Relaxed crystal structures

Pb3Dy14S24 (C2), relaxed in HSE06:
{"group": "C2", "cell": {"a": 11.873, "b": 8.329, "c": 18.87, "beta": 108.32}, "sites": [["Pb", "2a", 0, 0, 0], ["Pb", "4c", 0.1644, 0.2444, 0.8298], ["Dy", "4c", 0.0067, 0.6267, 0.1315], ["Dy", "4c", 0.0421, 0.8737, 0.6937], ["Dy", "4c", 0.1247, 0.3814, 0.6215], ["Dy", "4c", 0.1654, 0.1237, 0.2126], ["Dy", "4c", 0.1686, 0.5006, 0.3384], ["Dy", "4c", 0.1789, 0.1188, 0.4624], ["Dy", "4c", 0.2092, 0.3723, 0.0357], ["S", "4c", 0.0037, 0.3158, 0.9159], ["S", "4c", 0.0287, 0.1899, 0.3037], ["S", "4c", 0.063, 0.9359, 0.8657], ["S", "4c", 0.0636, 0.5632, 0.7433], ["S", "4c", 0.1015, 0.0654, 0.5841], ["S", "4c", 0.109, 0.4305, 0.4631], ["S", "4c", 0.1421, 0.6844, 0.0348], ["S", "4c", 0.16, 0.8017, 0.4182], ["S", "4c", 0.1762, 0.8087, 0.255], ["S", "4c", 0.1947, 0.6964, 0.633], ["S", "4c", 0.2251, 0.4396, 0.2111], ["S", "4c", 0.2465, 0.0659, 0.0894]]}

Dy2TeS2 (Immm), relaxed in HSE06:
{"group": "Immm", "cell": {"a": 4.187, "b": 5.337, "c": 13.482}, "sites": [["Dy", "4i", 0, 0, 0.1661], ["Te", "2b", 0, 0.5, 0.5], ["S", "4j", 0.5, 0, 0.2951]]}

Dy2TeS2 (Pnma), relaxed in HSE06:
{"group": "Pnma", "cell": {"a": 10.892, "b": 4.031, "c": 11.147}, "sites": [["Dy", "4c", 0.9922, 0.25, 0.3251], ["Dy", "4c", 0.2909, 0.25, 0.5197], ["Te", "4c", 0.0505, 0.25, 0.872], ["S", "4c", 0.8859, 0.25, 0.555], ["S", "4c", 0.23, 0.25, 0.1879]]}

Dy12Ge5S28 (P1), relaxed in HSE06:
{"group": "P1", "cell": {"a": 9.754, "b": 11.346, "c": 11.361, "alpha": 95.96, "beta": 115.41, "gamma": 115.45}, "sites": [["Dy", "1a", 0, 0, 0], ["Dy", "1a", 0.0117, 0.6628, 0.8836], ["Dy", "1a", 0.0499, 0.4721, 0.5606], ["Dy", "1a", 0.2696, 0.4232, 0.0589], ["Dy", "1a", 0.3186, 0.236, 0.7569], ["Dy", "1a", 0.3363, 0.9023, 0.6403], ["Dy", "1a", 0.474, 0.1196, 0.3568], ["Dy", "1a", 0.503, 0.5102, 0.5256], ["Dy", "1a", 0.5221, 0.9596, 0.0431], ["Dy", "1a", 0.8081, 0.943, 0.5994], ["Dy", "1a", 0.815, 0.3787, 0.1052], ["Dy", "1a", 0.8349, 0.7688, 0.2709], ["Ge", "1a", 0.0772, 0.1989, 0.3986], ["Ge", "1a", 0.3275, 0.77, 0.3182], ["Ge", "1a", 0.5796, 0.6968, 0.9019], ["Ge", "1a", 0.6239, 0.4121, 0.281], ["Ge", "1a", 0.8188, 0.2797, 0.8069], ["S", "1a", -0.0082, 0.2064, 0.5494], ["S", "1a", 0.0564, 0.4387, 0.8111], ["S", "1a", 0.0461, 0.9341, 0.5443], ["S", "1a", 0.0896, 0.14, 0.8447], ["S", "1a", 0.1327, 0.3983, 0.3621], ["S", "1a", 0.1365, 0.5859, 0.127], ["S", "1a", 0.1971, 0.7253, 0.7505], ["S", "1a", 0.2113, 0.8893, 0.3585], ["S", "1a", 0.2467, 0.9266, 0.0655], ["S", "1a", 0.3154, 0.2528, 0.2154], ["S", "1a", 0.3468, 0.2301, 0.5197], ["S", "1a", 0.3906, 0.5032, 0.7196], ["S", "1a", 0.4357, 0.7371, 0.5184], ["S", "1a", 0.4866, 0.1102, 0.8755], ["S", "1a", 0.4943, 0.7035, 0.0538], ["S", "1a", 0.5409, 0.4225, 0.0457], ["S", "1a", 0.5749, 0.9201, 0.3275], ["S", "1a", 0.5723, 0.5936, 0.3251], ["S", "1a", 0.6318, 0.894, 0.8621], ["S", "1a", 0.636, 0.0906, 0.6224], ["S", "1a", 0.6856, 0.2246, 0.2445], ["S", "1a", 0.7132, 0.4105, 0.8391], ["S", "1a", 0.7146, 0.4054, 0.5075], ["S", "1a", 0.8119, 0.7521, 0.7256], ["S", "1a", 0.8501, 0.7326, 0.0308], ["S", "1a", 0.89, 0.0168, 0.2053], ["S", "1a", 0.9309, 0.2387, 0.0041], ["S", "1a", 0.9207, 0.5727, 0.3448]]}

Dy2ZrS5 (Pnma), relaxed in HSE06:
{"group": "Pnma", "cell": {"a": 11.537, "b": 7.721, "c": 7.231}, "sites": [["Dy", "8d", 0.1791, 0.0026, 0.0206], ["Zr", "4c", 0.4938, 0.25, 0.0772], ["S", "4c", 0.2082, 0.25, 0.3083], ["S", "4c", 0.3184, 0.25, 0.8307], ["S", "4c", 0.4969, 0.25, 0.4477], ["S", "8d", 0.0948, 0.0371, 0.66]]}

BaDy2S4 (Pnma), relaxed in HSE06:
{"group": "Pnma", "cell": {"a": 12.255, "b": 4.037, "c": 14.512}, "sites": [["Ba", "4c", 0.2421, 0.25, 0.1616], ["Dy", "4c", 0.067, 0.25, 0.3912], ["Dy", "4c", 0.0791, 0.25, 0.8983], ["S", "4c", 0.0815, 0.25, 0.5769], ["S", "4c", 0.2931, 0.25, 0.836], ["S", "4c", 0.3759, 0.25, 0.5236], ["S", "4c", 0.4772, 0.25, 0.2831]]}

BaDy2S4 (I41/amd), relaxed in HSE06:
{"group": "I4_1/amd", "origin": 2, "cell": {"a": 8.978, "c": 9.659}, "sites": [["Ba", "4a", 0, 0.75, 0.125], ["Dy", "8d", 0, 0, 0.5], ["S", "16h", 0, 0.0645, 0.2262]]}

CaDy2S4 (I-42d), relaxed in HSE06:
{"group": "I-42d", "cell": {"a": 8.345, "c": 8.365}, "sites": [["Ca", "4a", 0, 0, 0], ["Dy", "8d", 0.6271, 0.25, 0.125], ["S", "16e", 0.9282, 0.1786, 0.3106]]}

PbDy2S4 (Pnma), relaxed in HSE06:
{"group": "Pnma", "cell": {"a": 12.238, "b": 3.975, "c": 14.23}, "sites": [["Pb", "4c", 0.2613, 0.25, 0.1687], ["Dy", "4c", 0.0646, 0.25, 0.3853], ["Dy", "4c", 0.0859, 0.25, 0.905], ["S", "4c", 0.0863, 0.25, 0.5747], ["S", "4c", 0.2962, 0.25, 0.8285], ["S", "4c", 0.3752, 0.25, 0.5324], ["S", "4c", 0.4573, 0.25, 0.2807]]}
